Relaxed surfaces of Cd5Te4Se (P3m1)

Miller indices refer to the conventional cell with roughly a = 4.6 Å, c = 37.8 Å. A slab's termination, or an adsorbate's site, needn't be the most stable one. Unless it was free, the lattice is the bulk crystal's, which may come from another functional.

A (11-20) slab (50 Cd, 10 Se and 40 Te atoms), relaxed in r2SCAN+rVV10:
100
Lattice="7.7907 0 0 0 36.8929 0 0 0 23.3759" pbc="T T F"
Te 7.561 11.472 6.8
Te 2.792 15.228 6.794
Te 7.577 18.995 6.786
Te 2.822 22.735 6.785
Te 7.6 26.493 6.783
Te 2.821 30.273 6.793
Te 7.6 34.044 6.834
Te 7.571 4.322 6.851
Se 2.678 0.712 7.237
Se 2.652 7.863 7.241
Cd 0.451 14.02 7.582
Cd 2.12 17.776 7.575
Cd 0.478 21.535 7.573
Cd 2.145 25.279 7.571
Cd 0.495 29.036 7.569
Cd 2.145 32.819 7.594
Cd 2.106 3.169 7.707
Cd 2.089 10.321 7.686
Cd 0.388 6.798 7.878
Cd 0.428 36.512 7.867
Cd 6.569 3.426 9.307
Cd 6.54 10.664 9.28
Cd 3.851 14.468 9.27
Cd 6.536 18.202 9.259
Te 3.841 19.086 9.344
Cd 3.865 21.935 9.257
Te 6.553 22.84 9.346
Cd 6.55 25.689 9.252
Te 3.859 26.584 9.345
Cd 3.865 29.434 9.25
Cd 6.568 33.153 9.277
Te 3.919 4.406 9.404
Te 3.874 11.622 9.368
Te 6.542 15.352 9.351
Te 6.56 30.313 9.352
Te 3.893 34.068 9.374
Cd 3.898 0.025 9.456
Se 6.5 0.767 9.507
Cd 3.887 7.25 9.474
Se 6.485 7.997 9.504
Cd 0.031 0.01 11.688
Se 2.612 0.765 11.688
Cd 2.64 3.422 11.688
Te 7.781 4.396 11.688
Cd 0.019 7.245 11.688
Se 2.596 8.021 11.688
Cd 2.611 10.683 11.688
Te 7.729 11.588 11.688
Cd 7.79 14.419 11.688
Te 2.662 15.348 11.688
Cd 2.584 18.178 11.688
Te 7.707 19.093 11.688
Cd 0.019 21.925 11.688
Te 2.692 22.825 11.688
Cd 2.61 25.657 11.688
Te 7.726 26.556 11.688
Cd 0.023 29.383 11.688
Te 2.691 30.292 11.688
Cd 2.629 33.116 11.688
Te 7.762 34.064 11.688
Cd 3.898 0.025 13.919
Se 6.5 0.767 13.869
Cd 3.887 7.25 13.901
Se 6.485 7.997 13.871
Te 3.919 4.406 13.972
Te 3.874 11.622 14.008
Te 6.542 15.352 14.025
Te 3.841 19.086 14.032
Te 6.553 22.84 14.03
Te 3.859 26.584 14.031
Te 6.56 30.313 14.024
Te 3.893 34.068 14.001
Cd 6.569 3.426 14.069
Cd 6.54 10.664 14.096
Cd 3.851 14.468 14.106
Cd 6.536 18.202 14.117
Cd 3.865 21.935 14.118
Cd 6.55 25.689 14.124
Cd 3.865 29.434 14.126
Cd 6.568 33.153 14.099
Cd 0.388 6.798 15.498
Cd 0.428 36.512 15.509
Cd 2.106 3.169 15.669
Cd 2.089 10.321 15.69
Cd 0.451 14.02 15.794
Cd 2.12 17.776 15.801
Cd 0.478 21.535 15.803
Cd 2.145 25.279 15.805
Cd 0.495 29.036 15.807
Cd 2.145 32.819 15.781
Se 2.678 0.712 16.138
Se 2.652 7.863 16.135
Te 7.571 4.322 16.525
Te 7.6 34.044 16.542
Te 7.561 11.472 16.576
Te 2.792 15.228 16.581
Te 7.577 18.995 16.59
Te 2.822 22.735 16.591
Te 7.6 26.493 16.592
Te 2.821 30.273 16.583

A (10-10) slab (30 Cd, 6 Se and 24 Te atoms), relaxed in r2SCAN+rVV10 with the first 20 atoms held:
60
Lattice="4.498 0 0 0 36.8929 0 0 0 23.4691" pbc="T T F"
Cd 2.249 0.005 11.085
Te 2.249 4.329 11.085
Cd 2.249 7.13 11.085
Te 2.249 11.453 11.085
Cd 2.249 14.24 11.085
Te 2.249 19.001 11.085
Cd 2.249 21.788 11.085
Te 2.249 26.55 11.085
Cd 2.249 29.336 11.085
Te 2.249 34.097 11.085
Se 0 0.715 12.384
Cd 0 3.339 12.384
Se 0 7.84 12.384
Cd 0 10.464 12.384
Te 0 15.227 12.384
Cd 0 18.013 12.384
Te 0 22.775 12.384
Cd 0 25.562 12.384
Te 0 30.323 12.384
Cd 0 33.11 12.384
Te 0 4.187 6.831
Te 0 11.215 6.803
Te 0 18.77 6.82
Te 0 26.331 6.82
Te 0 33.967 6.85
Cd 0 13.746 7.745
Cd 0 28.866 7.749
Cd 0 21.303 7.753
Cd 0 6.659 7.932
Cd 0 36.443 7.939
Cd 2.249 3.519 8.362
Cd 2.249 10.63 8.364
Te 2.249 15.225 8.426
Cd 2.249 18.153 8.369
Te 2.249 22.783 8.428
Cd 2.249 25.708 8.368
Te 2.249 30.345 8.427
Cd 2.249 33.264 8.366
Se 2.249 0.798 8.562
Se 2.249 7.903 8.562
Cd 0 7.171 14.98
Te 0 11.558 15.01
Te 0 19.025 15.031
Te 0 26.517 15.043
Cd 0 36.826 14.952
Te 0 4.29 15.056
Cd 0 14.468 15.121
Cd 0 21.942 15.104
Cd 0 29.434 15.09
Te 0 33.943 15.079
Cd 2.249 10.1 15.646
Cd 2.249 2.826 15.652
Cd 2.249 17.572 15.741
Cd 2.249 25.051 15.727
Cd 2.249 32.485 15.747
Se 2.249 0.392 16.268
Se 2.249 7.667 16.279
Te 2.249 15.046 16.684
Te 2.249 22.524 16.667
Te 2.249 29.959 16.676

A (11-21) slab (50 Cd, 10 Se and 40 Te atoms), relaxed in r2SCAN+rVV10 with the first 36 atoms held:
100
Lattice="7.7907 0 0 3.8953 36.9614 0 0 0 25.4345" pbc="T T F"
Cd 2.597 10.171 10.761
Te 7.791 11.158 10.821
Cd 7.791 13.94 10.991
Te 2.597 14.925 11.051
Cd 2.597 17.706 11.22
Te 7.791 18.692 11.28
Cd 7.791 21.474 11.45
Te 2.597 22.46 11.51
Cd 10.388 25.241 11.68
Te 7.791 26.227 11.74
Cd 7.791 29.008 11.909
Te 10.388 29.993 11.969
Cd 10.388 32.775 12.139
Te 7.791 33.761 12.199
Se 6.492 0.303 12.413
Cd 7.791 36.556 12.369
Cd 6.492 2.923 12.572
Te 3.895 3.911 12.632
Cd 3.895 6.706 12.803
Se 6.492 7.415 12.846
Cd 6.492 10.034 13.006
Te 3.895 11.021 13.066
Cd 3.895 13.803 13.235
Te 6.492 14.788 13.296
Cd 6.492 17.569 13.465
Te 3.895 18.555 13.525
Cd 3.895 21.337 13.695
Te 6.492 22.323 13.755
Cd 6.492 25.104 13.924
Te 3.895 26.09 13.985
Cd 3.895 28.871 14.154
Te 6.492 29.857 14.214
Cd 6.492 32.638 14.384
Te 3.895 33.624 14.444
Cd 3.895 36.419 14.614
Se 2.597 0.166 14.657
Te 7.504 26.37 6.865
Te 10.491 30.079 7.101
Te 7.601 33.927 7.318
Te 3.665 4.096 7.775
Cd 8.052 28.968 7.766
Se 6.566 0.475 7.931
Cd 9.921 26.118 7.876
Cd 9.924 32.643 8.02
Te 3.618 11.203 8.322
Se 6.56 7.623 8.385
Cd 5.998 2.905 8.547
Cd 8.208 36.337 8.513
Te 6.692 14.937 8.576
Te 3.704 18.737 8.819
Cd 4.307 6.508 8.937
Te 6.772 22.355 8.93
Cd 5.97 10.037 9.039
Cd 4.332 13.704 9.225
Cd 6.708 25.067 9.366
Cd 6.039 17.453 9.474
Cd 3.816 29.282 9.547
Te 4.129 26.396 9.577
Cd 4.391 21.235 9.739
Te 6.488 30.163 9.675
Cd 6.58 33.017 9.755
Te 3.87 33.812 9.855
Cd 3.867 36.669 10.134
Se 2.587 0.419 10.213
Cd 2.675 3.097 10.198
Te 7.798 4.003 10.34
Cd 7.763 6.831 10.573
Se 2.58 7.523 10.652
Te 7.803 3.764 14.901
Cd 2.668 2.813 14.964
Cd 7.804 6.606 15.047
Se 2.597 7.371 15.023
Te 7.771 10.969 15.338
Cd 2.646 10.03 15.429
Te 2.635 14.708 15.594
Cd 7.739 13.819 15.662
Cd 9.965 24.69 15.732
Te 7.72 18.445 15.838
Cd 8.286 28.393 15.848
Cd 2.628 17.586 15.886
Te 2.616 22.006 16.1
Cd 9.936 32.17 16.093
Cd 8.234 35.845 16.177
Cd 7.634 21.312 16.254
Te 7.572 25.828 16.444
Cd 5.992 2.457 16.55
Cd 4.298 6.102 16.585
Te 10.622 29.583 16.667
Te 7.572 33.295 16.909
Se 10.459 36.935 16.871
Cd 6.006 9.61 16.985
Se 6.559 7.117 17.291
Cd 4.319 13.291 17.301
Te 3.673 3.57 17.463
Cd 6.024 17.021 17.533
Te 3.679 10.679 17.939
Cd 4.557 20.762 17.933
Te 6.672 14.412 18.17
Te 3.688 18.188 18.392
Te 6.577 22.385 18.506

A (10-11) slab (30 Cd, 6 Se and 24 Te atoms), relaxed in r2SCAN+rVV10 with the first 23 atoms held:
60
Lattice="4.498 0 0 2.249 37.098 0 0 0 26.8949" pbc="T T F"
Te 2.249 3.896 11.518
Te 2.249 30.019 11.665
Cd 2.249 6.681 11.812
Cd 2.249 32.791 11.957
Te 2.249 10.981 12.266
Se 4.498 0.166 12.43
Cd 2.249 13.752 12.558
Cd 4.498 2.776 12.705
Te 2.249 18.487 13.058
Se 4.498 7.251 13.178
Cd 2.249 21.258 13.351
Cd 4.498 9.861 13.453
Te 2.249 25.994 13.851
Te 4.498 14.597 13.953
Cd 2.249 28.765 14.144
Cd 4.498 17.368 14.246
Te 2.249 33.5 14.644
Te 4.498 22.104 14.746
Cd 2.249 36.285 14.938
Cd 4.498 24.875 15.039
Te 4.498 3.487 15.392
Te 4.498 29.61 15.538
Cd 4.498 6.272 15.686
Te 4.498 4.056 7.207
Cd 4.498 1.194 7.947
Te 4.498 11.123 7.99
Cd 4.498 6.415 8.728
Se 2.249 0.425 8.822
Cd 2.249 3.264 8.837
Te 4.498 18.678 8.791
Cd 4.498 13.565 9.191
Se 2.249 7.614 9.317
Cd 2.249 10.431 9.493
Te 4.498 26.223 9.587
Te 2.249 14.974 9.996
Cd 4.498 21.112 9.986
Cd 2.249 17.934 10.275
Te 4.498 33.645 10.471
Te 2.249 22.513 10.802
Cd 4.498 28.639 10.804
Cd 2.249 25.455 11.072
Cd 4.498 36.162 11.476
Cd 2.249 1.987 15.942
Cd 4.498 32.462 15.999
Te 4.498 10.688 16.166
Se 4.498 36.64 16.328
Cd 4.498 13.582 16.609
Cd 2.249 9.173 16.653
Se 2.249 6.686 17.011
Te 4.498 18.11 16.978
Cd 4.498 21.035 17.38
Cd 2.249 16.601 17.543
Te 4.498 25.585 17.776
Te 2.249 13.979 18.217
Cd 4.498 28.535 18.153
Cd 2.249 24.063 18.311
Te 4.498 33.171 18.687
Te 2.249 21.435 18.985
Cd 2.249 31.579 19.07
Te 2.249 28.931 19.756

A (10-10) slab (50 Cd, 10 Se and 40 Te atoms), relaxed in r2SCAN+rVV10 with the first 40 atoms held:
100
Lattice="4.498 0 0 0 36.8929 0 0 0 31.2598" pbc="T T F"
Se 0 0.715 12.384
Cd 0 3.339 12.384
Se 0 7.84 12.384
Cd 0 10.464 12.384
Te 0 15.227 12.384
Cd 0 18.013 12.384
Te 0 22.775 12.384
Cd 0 25.562 12.384
Te 0 30.323 12.384
Cd 0 33.11 12.384
Cd 0 0.005 14.981
Te 0 4.329 14.981
Cd 0 7.13 14.981
Te 0 11.453 14.981
Cd 0 14.24 14.981
Te 0 19.001 14.981
Cd 0 21.788 14.981
Te 0 26.55 14.981
Cd 0 29.336 14.981
Te 0 34.097 14.981
Se 2.249 0.715 16.279
Cd 2.249 3.339 16.279
Se 2.249 7.84 16.279
Cd 2.249 10.464 16.279
Te 2.249 15.227 16.279
Cd 2.249 18.013 16.279
Te 2.249 22.775 16.279
Cd 2.249 25.562 16.279
Te 2.249 30.323 16.279
Cd 2.249 33.11 16.279
Cd 2.249 0.005 18.876
Te 2.249 4.329 18.876
Cd 2.249 7.13 18.876
Te 2.249 11.453 18.876
Cd 2.249 14.24 18.876
Te 2.249 19.001 18.876
Cd 2.249 21.788 18.876
Te 2.249 26.55 18.876
Cd 2.249 29.336 18.876
Te 2.249 34.097 18.876
Te 0 11.122 6.735
Te 0 18.733 6.707
Te 0 26.309 6.701
Te 0 33.987 6.724
Te 0 4.146 6.751
Cd 0 13.649 7.699
Cd 0 21.251 7.688
Cd 0 28.831 7.673
Cd 0 6.57 7.972
Cd 0 36.402 7.955
Cd 2.249 18.083 8.243
Cd 2.249 25.666 8.242
Cd 2.249 33.234 8.211
Cd 2.249 3.418 8.251
Cd 2.249 10.503 8.285
Te 2.249 15.159 8.346
Te 2.249 22.743 8.36
Te 2.249 30.319 8.355
Se 2.249 0.725 8.644
Se 2.249 7.802 8.642
Te 2.249 4.247 10.978
Te 2.249 11.418 10.978
Cd 2.249 14.237 11.021
Te 2.249 18.951 10.953
Cd 2.249 21.776 11.021
Te 2.249 26.51 10.955
Cd 2.249 29.335 11.019
Te 2.249 34.009 10.953
Cd 2.249 7.044 11.2
Cd 2.249 36.813 11.197
Se 0 0.725 20.117
Se 0 7.903 20.098
Cd 0 3.373 20.237
Cd 0 18.02 20.232
Cd 0 25.54 20.217
Cd 0 33.045 20.185
Cd 0 10.55 20.263
Te 0 15.205 20.297
Te 0 22.723 20.307
Te 0 30.232 20.316
Cd 0 7.174 22.668
Cd 0 36.789 22.675
Te 0 4.296 22.9
Te 0 11.576 22.894
Te 0 19.014 22.882
Te 0 26.485 22.884
Te 0 33.911 22.876
Cd 0 14.496 23.038
Cd 0 21.926 23.034
Cd 0 29.39 23.037
Cd 2.249 2.802 23.421
Cd 2.249 10.091 23.467
Cd 2.249 17.569 23.615
Cd 2.249 25.027 23.595
Cd 2.249 32.46 23.569
Se 2.249 0.36 23.988
Se 2.249 7.633 23.985
Te 2.249 15.058 24.606
Te 2.249 22.519 24.593
Te 2.249 29.97 24.602

A (11-20) slab (80 Cd, 16 Se and 64 Te atoms), relaxed in r2SCAN+rVV10 with the first 40 atoms held:
160
Lattice="7.7907 0 0 0 36.8929 0 0 0 30.1228" pbc="T T F"
Cd 3.895 0.005 13.937
Se 6.492 0.715 13.937
Cd 6.492 3.339 13.937
Te 3.895 4.329 13.937
Cd 3.895 7.13 13.937
Se 6.492 7.84 13.937
Cd 6.492 10.464 13.937
Te 3.895 11.453 13.937
Cd 3.895 14.24 13.937
Te 6.492 15.227 13.937
Cd 6.492 18.013 13.937
Te 3.895 19.001 13.937
Cd 3.895 21.788 13.937
Te 6.492 22.775 13.937
Cd 6.492 25.562 13.937
Te 3.895 26.55 13.937
Cd 3.895 29.336 13.937
Te 6.492 30.323 13.937
Cd 6.492 33.11 13.937
Te 3.895 34.097 13.937
Cd 0 0.005 16.186
Se 2.597 0.715 16.186
Cd 2.597 3.339 16.186
Te 0 4.329 16.186
Cd 0 7.13 16.186
Se 2.597 7.84 16.186
Cd 2.597 10.464 16.186
Te 0 11.453 16.186
Cd 0 14.24 16.186
Te 2.597 15.227 16.186
Cd 2.597 18.013 16.186
Te 0 19.001 16.186
Cd 0 21.788 16.186
Te 2.597 22.775 16.186
Cd 2.597 25.562 16.186
Te 0 26.55 16.186
Cd 0 29.336 16.186
Te 2.597 30.323 16.186
Cd 2.597 33.11 16.186
Te 0 34.097 16.186
Te 7.543 11.349 6.72
Te 2.761 15.116 6.71
Te 7.584 18.897 6.693
Te 2.791 22.646 6.695
Te 7.599 26.409 6.692
Te 2.775 30.216 6.707
Te 7.527 4.231 6.792
Te 7.573 33.986 6.76
Se 2.627 0.623 7.285
Se 2.607 7.733 7.297
Cd 0.425 13.902 7.514
Cd 2.118 17.672 7.507
Cd 0.456 21.441 7.507
Cd 2.137 25.192 7.506
Cd 0.465 28.954 7.503
Cd 2.111 32.757 7.547
Cd 2.048 3.088 7.699
Cd 2.053 10.206 7.661
Cd 0.33 6.672 7.917
Cd 0.373 36.414 7.901
Cd 6.533 25.598 9.148
Cd 3.837 29.356 9.147
Cd 6.509 3.306 9.226
Cd 6.509 10.536 9.19
Cd 3.836 14.354 9.175
Cd 6.53 18.092 9.154
Cd 3.847 21.834 9.154
Cd 6.527 33.063 9.182
Te 3.851 11.506 9.33
Te 6.526 15.239 9.289
Te 3.838 18.979 9.281
Te 6.532 22.744 9.286
Te 3.847 26.503 9.282
Te 6.531 30.227 9.294
Te 3.863 33.987 9.341
Te 3.877 4.303 9.396
Cd 3.867 7.141 9.521
Cd 3.867 36.832 9.492
Se 6.469 0.668 9.567
Se 6.461 7.888 9.565
Te 7.739 4.292 11.59
Cd 2.567 10.554 11.642
Te 7.71 11.472 11.586
Cd 7.789 14.293 11.625
Te 2.649 15.229 11.592
Cd 2.584 18.055 11.633
Te 7.72 18.984 11.574
Cd 0.003 21.813 11.633
Te 2.659 22.741 11.572
Cd 2.599 25.57 11.636
Te 7.729 26.489 11.568
Te 2.646 30.234 11.571
Te 7.752 33.995 11.574
Se 2.583 0.694 11.733
Cd 2.58 3.338 11.68
Cd 0.021 7.112 11.747
Cd 7.782 29.312 11.651
Cd 2.607 33.049 11.674
Se 2.583 7.902 11.751
Cd 0.015 36.813 11.766
Se 6.478 0.694 18.39
Cd 6.475 3.338 18.443
Cd 3.917 7.112 18.376
Se 6.478 7.902 18.372
Cd 6.502 33.049 18.449
Cd 3.91 36.813 18.356
Te 3.844 4.292 18.533
Cd 6.462 10.554 18.48
Te 3.815 11.472 18.537
Cd 3.894 14.293 18.498
Te 6.544 15.229 18.53
Cd 6.479 18.055 18.489
Te 3.825 18.984 18.549
Cd 3.899 21.813 18.49
Cd 6.494 25.57 18.487
Cd 3.886 29.312 18.472
Te 3.857 33.995 18.549
Te 6.555 22.741 18.551
Te 3.834 26.489 18.555
Te 6.542 30.234 18.551
Se 2.573 0.668 20.556
Cd 7.762 7.141 20.601
Se 2.566 7.888 20.558
Cd 7.763 36.832 20.63
Te 7.772 4.303 20.727
Te 7.746 11.506 20.793
Te 2.631 15.239 20.834
Te 7.733 18.979 20.842
Te 2.637 22.744 20.837
Te 7.743 26.503 20.841
Te 2.636 30.227 20.829
Te 7.758 33.987 20.782
Cd 2.613 3.306 20.897
Cd 2.613 10.536 20.933
Cd 7.731 14.354 20.948
Cd 2.632 33.063 20.941
Cd 2.635 18.092 20.968
Cd 7.742 21.834 20.968
Cd 2.638 25.598 20.975
Cd 7.732 29.356 20.976
Cd 4.226 6.672 22.206
Cd 4.268 36.414 22.222
Cd 5.943 3.088 22.424
Cd 5.948 10.206 22.462
Cd 4.32 13.902 22.609
Cd 6.013 17.672 22.616
Cd 4.351 21.441 22.616
Cd 6.032 25.192 22.617
Cd 4.36 28.954 22.62
Cd 6.006 32.757 22.576
Se 6.522 0.623 22.838
Se 6.502 7.733 22.826
Te 3.632 4.231 23.331
Te 3.647 11.349 23.403
Te 6.656 15.116 23.413
Te 3.689 18.897 23.43
Te 6.686 22.646 23.428
Te 3.704 26.409 23.431
Te 6.67 30.216 23.415
Te 3.678 33.986 23.363
